Relaxed structures from a DFT study of SiClF3 adsorbed on Si-terminated C49-TiSi2(021) (axes a < c < b)

They can include metastable forms and reference structures, such as a clean host or a free molecule. Learned potentials proposed many of the starting structures, and made any amorphous part.

A slab (ClF3Si61Ti30), relaxed in rev-vdW-DF2 with the first 50 atoms held:
95
Lattice="11.7086 0 0 -1.6479 11.592 0 0 0 27.5" pbc="T T F"
Si 1.822 2.099 6
Si 10.859 4.418 6
Si 8.188 6.736 6
Si 5.517 9.055 6
Si 2.845 11.373 6
Si 8.806 2.053 6.371
Si 6.135 4.371 6.371
Si 3.464 6.689 6.371
Si 0.793 9.008 6.371
Si 9.83 11.326 6.371
Ti 7.108 0.096 7.026
Ti 4.437 2.414 7.026
Ti 1.766 4.732 7.026
Ti -0.906 7.051 7.026
Ti 8.132 9.369 7.026
Ti 11.299 2.226 7.299
Ti 8.627 4.544 7.299
Ti 5.956 6.863 7.299
Ti 3.285 9.181 7.299
Ti 0.614 11.499 7.299
Si 9.6 0.269 7.954
Si 6.929 2.587 7.954
Si 4.258 4.906 7.954
Si 1.586 7.224 7.954
Si -1.085 9.543 7.954
Si 4.876 0.222 8.325
Si 2.205 2.541 8.325
Si -0.466 4.859 8.325
Si 8.571 7.177 8.325
Si 5.9 9.496 8.325
Si 0.732 0.844 9.162
Si 9.77 3.162 9.162
Si 7.098 5.481 9.162
Si 4.427 7.799 9.162
Si 1.756 10.117 9.162
Si 7.717 0.797 9.533
Si 5.045 3.115 9.533
Si 2.374 5.434 9.533
Si -0.297 7.752 9.533
Si 8.74 10.07 9.533
Ti 3.347 1.158 10.188
Ti 0.676 3.477 10.188
Ti 9.713 5.795 10.188
Ti 7.042 8.114 10.188
Ti 4.371 10.432 10.188
Ti 10.209 0.97 10.46
Ti 7.538 3.289 10.46
Ti 4.866 5.607 10.46
Ti 2.195 7.926 10.46
Ti -0.476 10.244 10.46
Si 5.844 1.337 11.136
Si 3.173 3.655 11.136
Si 0.501 5.974 11.136
Si 9.539 8.292 11.136
Si 6.867 10.611 11.136
Si 1.149 1.323 11.515
Si 10.186 3.642 11.515
Si 7.514 5.96 11.515
Si 4.843 8.279 11.516
Si 2.172 10.597 11.515
Si 8.714 1.947 12.324
Si 6.043 4.266 12.326
Si 3.373 6.584 12.327
Si 0.702 8.902 12.326
Si 9.738 11.22 12.324
Si 3.925 1.824 12.812
Si 1.254 4.143 12.811
Si 10.291 6.461 12.813
Si 7.62 8.78 12.814
Si 4.949 11.098 12.814
Ti 11.251 2.171 13.334
Ti 8.579 4.489 13.336
Ti 5.908 6.808 13.337
Ti 3.237 9.126 13.337
Ti 0.566 11.444 13.336
Ti 6.461 2.049 13.616
Ti 3.789 4.366 13.615
Ti 1.118 6.684 13.615
Ti 10.157 9.004 13.616
Ti 7.486 11.323 13.616
Si 4.793 0.128 14.366
Si 2.12 2.444 14.362
Si -0.55 4.762 14.363
Si 8.489 7.081 14.366
Si 5.818 9.401 14.366
Si 8.887 2.146 14.64
Si 6.215 4.464 14.642
Si 3.543 6.781 14.643
Si 0.874 9.1 14.642
Si 9.911 11.419 14.64
F 0.604 1.41 17.645
F 10.361 3.07 17.644
F 1.07 3.935 17.744
Si 0.096 2.79 18.223
Cl 0.034 2.717 20.233

A slab (ClF3Si61Ti30), relaxed in rev-vdW-DF2 with the first 50 atoms held:
95
Lattice="11.7086 0 0 -1.6479 11.592 0 0 0 27.5" pbc="T T F"
Si 1.822 2.099 6
Si 10.859 4.418 6
Si 8.188 6.736 6
Si 5.517 9.055 6
Si 2.845 11.373 6
Si 8.806 2.053 6.371
Si 6.135 4.371 6.371
Si 3.464 6.689 6.371
Si 0.793 9.008 6.371
Si 9.83 11.326 6.371
Ti 7.108 0.096 7.026
Ti 4.437 2.414 7.026
Ti 1.766 4.732 7.026
Ti -0.906 7.051 7.026
Ti 8.132 9.369 7.026
Ti 11.299 2.226 7.299
Ti 8.627 4.544 7.299
Ti 5.956 6.863 7.299
Ti 3.285 9.181 7.299
Ti 0.614 11.499 7.299
Si 9.6 0.269 7.954
Si 6.929 2.587 7.954
Si 4.258 4.906 7.954
Si 1.586 7.224 7.954
Si -1.085 9.543 7.954
Si 4.876 0.222 8.325
Si 2.205 2.541 8.325
Si -0.466 4.859 8.325
Si 8.571 7.177 8.325
Si 5.9 9.496 8.325
Si 0.732 0.844 9.162
Si 9.77 3.162 9.162
Si 7.098 5.481 9.162
Si 4.427 7.799 9.162
Si 1.756 10.117 9.162
Si 7.717 0.797 9.533
Si 5.045 3.115 9.533
Si 2.374 5.434 9.533
Si -0.297 7.752 9.533
Si 8.74 10.07 9.533
Ti 3.347 1.158 10.188
Ti 0.676 3.477 10.188
Ti 9.713 5.795 10.188
Ti 7.042 8.114 10.188
Ti 4.371 10.432 10.188
Ti 10.209 0.97 10.46
Ti 7.538 3.289 10.46
Ti 4.866 5.607 10.46
Ti 2.195 7.926 10.46
Ti -0.476 10.244 10.46
Si 5.843 1.338 11.135
Si 3.173 3.655 11.136
Si 0.502 5.974 11.136
Si 9.54 8.292 11.135
Si 6.867 10.611 11.135
Si 1.149 1.324 11.516
Si 10.186 3.642 11.516
Si 7.515 5.96 11.516
Si 4.843 8.278 11.515
Si 2.171 10.598 11.515
Si 8.715 1.948 12.326
Si 6.044 4.266 12.326
Si 3.372 6.584 12.325
Si 0.701 8.903 12.327
Si 9.739 11.221 12.327
Si 3.925 1.824 12.814
Si 1.254 4.143 12.813
Si 10.291 6.461 12.812
Si 7.624 8.778 12.809
Si 4.947 11.1 12.811
Ti 11.251 2.17 13.338
Ti 8.579 4.49 13.338
Ti 5.908 6.809 13.336
Ti 3.237 9.125 13.334
Ti 0.566 11.444 13.338
Ti 6.461 2.049 13.616
Ti 3.79 4.367 13.615
Ti 1.118 6.685 13.615
Ti 10.156 9.003 13.615
Ti 7.485 11.322 13.613
Si 5.818 9.399 14.349
Si 4.794 0.127 14.367
Si 2.122 2.446 14.366
Si -0.549 4.764 14.366
Si 8.491 7.081 14.366
Si 8.887 2.144 14.643
Si 6.215 4.465 14.643
Si 3.543 6.782 14.642
Si 0.874 9.1 14.643
Si 9.909 11.417 14.643
F 6.159 7.144 17.405
Cl 4.186 9.296 17.906
F 7.151 9.473 17.852
Si 5.995 8.474 18.244
F 6.148 8.112 19.773

A slab (ClF3Si61Ti30), relaxed in rev-vdW-DF2 with the first 50 atoms held:
95
Lattice="11.7086 0 0 -1.6479 11.592 0 0 0 27.5" pbc="T T F"
Si 1.822 2.099 6
Si 10.859 4.418 6
Si 8.188 6.736 6
Si 5.517 9.055 6
Si 2.845 11.373 6
Si 8.806 2.053 6.371
Si 6.135 4.371 6.371
Si 3.464 6.689 6.371
Si 0.793 9.008 6.371
Si 9.83 11.326 6.371
Ti 7.108 0.096 7.026
Ti 4.437 2.414 7.026
Ti 1.766 4.732 7.026
Ti -0.906 7.051 7.026
Ti 8.132 9.369 7.026
Ti 11.299 2.226 7.299
Ti 8.627 4.544 7.299
Ti 5.956 6.863 7.299
Ti 3.285 9.181 7.299
Ti 0.614 11.499 7.299
Si 9.6 0.269 7.954
Si 6.929 2.587 7.954
Si 4.258 4.906 7.954
Si 1.586 7.224 7.954
Si -1.085 9.543 7.954
Si 4.876 0.222 8.325
Si 2.205 2.541 8.325
Si -0.466 4.859 8.325
Si 8.571 7.177 8.325
Si 5.9 9.496 8.325
Si 0.732 0.844 9.162
Si 9.77 3.162 9.162
Si 7.098 5.481 9.162
Si 4.427 7.799 9.162
Si 1.756 10.117 9.162
Si 7.717 0.797 9.533
Si 5.045 3.115 9.533
Si 2.374 5.434 9.533
Si -0.297 7.752 9.533
Si 8.74 10.07 9.533
Ti 3.347 1.158 10.188
Ti 0.676 3.477 10.188
Ti 9.713 5.795 10.188
Ti 7.042 8.114 10.188
Ti 4.371 10.432 10.188
Ti 10.209 0.97 10.46
Ti 7.538 3.289 10.46
Ti 4.866 5.607 10.46
Ti 2.195 7.926 10.46
Ti -0.476 10.244 10.46
Si 5.846 1.337 11.135
Si 3.173 3.656 11.135
Si 0.501 5.975 11.135
Si 9.538 8.293 11.136
Si 6.867 10.611 11.136
Si 1.148 1.323 11.514
Si 10.186 3.642 11.516
Si 7.515 5.96 11.516
Si 4.843 8.279 11.516
Si 2.173 10.597 11.515
Si 8.716 1.948 12.326
Si 6.045 4.266 12.327
Si 3.373 6.585 12.327
Si 0.702 8.903 12.326
Si 9.738 11.221 12.326
Si 3.929 1.823 12.809
Si 1.252 4.146 12.811
Si 10.291 6.462 12.812
Si 7.62 8.78 12.813
Si 4.948 11.098 12.814
Ti 11.252 2.171 13.335
Ti 8.581 4.489 13.338
Ti 5.908 6.808 13.338
Ti 3.237 9.126 13.338
Ti 0.566 11.445 13.335
Ti 6.462 2.048 13.615
Ti 3.79 4.367 13.613
Ti 1.119 6.686 13.615
Ti 10.156 9.004 13.614
Ti 7.485 11.322 13.615
Si 2.124 2.443 14.346
Si 4.793 0.128 14.368
Si -0.551 4.767 14.366
Si 8.489 7.082 14.366
Si 5.818 9.4 14.366
Si 8.889 2.145 14.643
Si 6.215 4.463 14.643
Si 3.543 6.781 14.643
Si 0.873 9.102 14.643
Si 9.911 11.418 14.642
F 0.013 2.629 17.416
F 2.041 1.08 17.687
F 2.338 3.63 17.878
Si 1.375 2.421 18.192
Cl 1.025 2.311 20.172

A slab (ClF3Si61Ti30), relaxed in rev-vdW-DF2 with the first 50 atoms held:
95
Lattice="11.7086 0 0 -1.6479 11.592 0 0 0 27.5" pbc="T T F"
Si 1.822 2.099 6
Si 10.859 4.418 6
Si 8.188 6.736 6
Si 5.517 9.055 6
Si 2.845 11.373 6
Si 8.806 2.053 6.371
Si 6.135 4.371 6.371
Si 3.464 6.689 6.371
Si 0.793 9.008 6.371
Si 9.83 11.326 6.371
Ti 7.108 0.096 7.026
Ti 4.437 2.414 7.026
Ti 1.766 4.732 7.026
Ti -0.906 7.051 7.026
Ti 8.132 9.369 7.026
Ti 11.299 2.226 7.299
Ti 8.627 4.544 7.299
Ti 5.956 6.863 7.299
Ti 3.285 9.181 7.299
Ti 0.614 11.499 7.299
Si 9.6 0.269 7.954
Si 6.929 2.587 7.954
Si 4.258 4.906 7.954
Si 1.586 7.224 7.954
Si -1.085 9.543 7.954
Si 4.876 0.222 8.325
Si 2.205 2.541 8.325
Si -0.466 4.859 8.325
Si 8.571 7.177 8.325
Si 5.9 9.496 8.325
Si 0.732 0.844 9.162
Si 9.77 3.162 9.162
Si 7.098 5.481 9.162
Si 4.427 7.799 9.162
Si 1.756 10.117 9.162
Si 7.717 0.797 9.533
Si 5.045 3.115 9.533
Si 2.374 5.434 9.533
Si -0.297 7.752 9.533
Si 8.74 10.07 9.533
Ti 3.347 1.158 10.188
Ti 0.676 3.477 10.188
Ti 9.713 5.795 10.188
Ti 7.042 8.114 10.188
Ti 4.371 10.432 10.188
Ti 10.209 0.97 10.46
Ti 7.538 3.289 10.46
Ti 4.866 5.607 10.46
Ti 2.195 7.926 10.46
Ti -0.476 10.244 10.46
Si 5.844 1.337 11.135
Si 3.172 3.655 11.135
Si 0.501 5.974 11.136
Si 9.539 8.292 11.136
Si 6.868 10.611 11.136
Si 1.149 1.324 11.515
Si 10.185 3.642 11.515
Si 7.515 5.96 11.516
Si 4.843 8.279 11.516
Si 2.172 10.597 11.516
Si 8.715 1.948 12.326
Si 6.044 4.266 12.327
Si 3.373 6.584 12.327
Si 0.701 8.902 12.325
Si 9.739 11.221 12.326
Si 3.927 1.825 12.811
Si 1.253 4.144 12.811
Si 10.291 6.461 12.814
Si 7.62 8.78 12.814
Si 4.949 11.098 12.811
Ti 11.25 2.171 13.335
Ti 8.58 4.489 13.338
Ti 5.909 6.808 13.338
Ti 3.236 9.126 13.337
Ti 0.566 11.445 13.336
Ti 6.461 2.047 13.614
Ti 3.789 4.367 13.613
Ti 1.119 6.685 13.616
Ti 10.157 9.004 13.616
Ti 7.485 11.323 13.616
Si 4.794 0.124 14.362
Si 2.121 2.444 14.359
Si -0.548 4.763 14.366
Si 8.488 7.083 14.366
Si 5.816 9.402 14.367
Si 8.887 2.145 14.643
Si 6.215 4.462 14.643
Si 3.545 6.781 14.643
Si 0.873 9.1 14.641
Si 9.911 11.421 14.643
F 1.258 10.873 17.595
F 1.163 1.15 17.756
Cl 3.994 2.018 17.91
Si 2.565 0.658 18.294
F 2.442 0.406 19.847

A slab (ClF3Si61Ti30), relaxed in rev-vdW-DF2 with the first 50 atoms held:
95
Lattice="11.7086 0 0 -1.6479 11.592 0 0 0 27.5" pbc="T T F"
Si 1.822 2.099 6
Si 10.859 4.418 6
Si 8.188 6.736 6
Si 5.517 9.055 6
Si 2.845 11.373 6
Si 8.806 2.053 6.371
Si 6.135 4.371 6.371
Si 3.464 6.689 6.371
Si 0.793 9.008 6.371
Si 9.83 11.326 6.371
Ti 7.108 0.096 7.026
Ti 4.437 2.414 7.026
Ti 1.766 4.732 7.026
Ti -0.906 7.051 7.026
Ti 8.132 9.369 7.026
Ti 11.299 2.226 7.299
Ti 8.627 4.544 7.299
Ti 5.956 6.863 7.299
Ti 3.285 9.181 7.299
Ti 0.614 11.499 7.299
Si 9.6 0.269 7.954
Si 6.929 2.587 7.954
Si 4.258 4.906 7.954
Si 1.586 7.224 7.954
Si -1.085 9.543 7.954
Si 4.876 0.222 8.325
Si 2.205 2.541 8.325
Si -0.466 4.859 8.325
Si 8.571 7.177 8.325
Si 5.9 9.496 8.325
Si 0.732 0.844 9.162
Si 9.77 3.162 9.162
Si 7.098 5.481 9.162
Si 4.427 7.799 9.162
Si 1.756 10.117 9.162
Si 7.717 0.797 9.533
Si 5.045 3.115 9.533
Si 2.374 5.434 9.533
Si -0.297 7.752 9.533
Si 8.74 10.07 9.533
Ti 3.347 1.158 10.188
Ti 0.676 3.477 10.188
Ti 9.713 5.795 10.188
Ti 7.042 8.114 10.188
Ti 4.371 10.432 10.188
Ti 10.209 0.97 10.46
Ti 7.538 3.289 10.46
Ti 4.866 5.607 10.46
Ti 2.195 7.926 10.46
Ti -0.476 10.244 10.46
Si 5.844 1.337 11.136
Si 3.173 3.655 11.135
Si 0.501 5.974 11.136
Si 9.539 8.292 11.135
Si 6.867 10.612 11.135
Si 1.149 1.323 11.516
Si 10.186 3.642 11.515
Si 7.514 5.96 11.514
Si 4.843 8.279 11.515
Si 2.172 10.597 11.516
Si 8.716 1.948 12.326
Si 6.044 4.266 12.326
Si 3.373 6.584 12.326
Si 0.702 8.903 12.326
Si 9.739 11.221 12.327
Si 3.925 1.825 12.813
Si 1.256 4.143 12.809
Si 10.293 6.46 12.815
Si 7.618 8.784 12.809
Si 4.949 11.098 12.814
Ti 11.251 2.171 13.338
Ti 8.579 4.489 13.335
Ti 5.908 6.808 13.336
Ti 3.237 9.126 13.338
Ti 0.566 11.444 13.338
Ti 6.461 2.049 13.615
Ti 3.79 4.367 13.614
Ti 1.119 6.685 13.615
Ti 10.156 9.004 13.613
Ti 7.484 11.322 13.615
Si 4.793 0.127 14.366
Si 2.122 2.446 14.366
Si -0.542 4.757 14.363
Si 8.48 7.085 14.351
Si 5.818 9.4 14.367
Si 8.887 2.147 14.643
Si 6.217 4.464 14.643
Si 3.545 6.782 14.643
Si 0.872 9.099 14.643
Si 9.91 11.418 14.643
F 9.056 5.119 17.411
F 10.664 7.127 17.505
F 8.164 7.449 18.015
Si 9.391 6.468 18.165
Cl 9.743 6.091 20.112
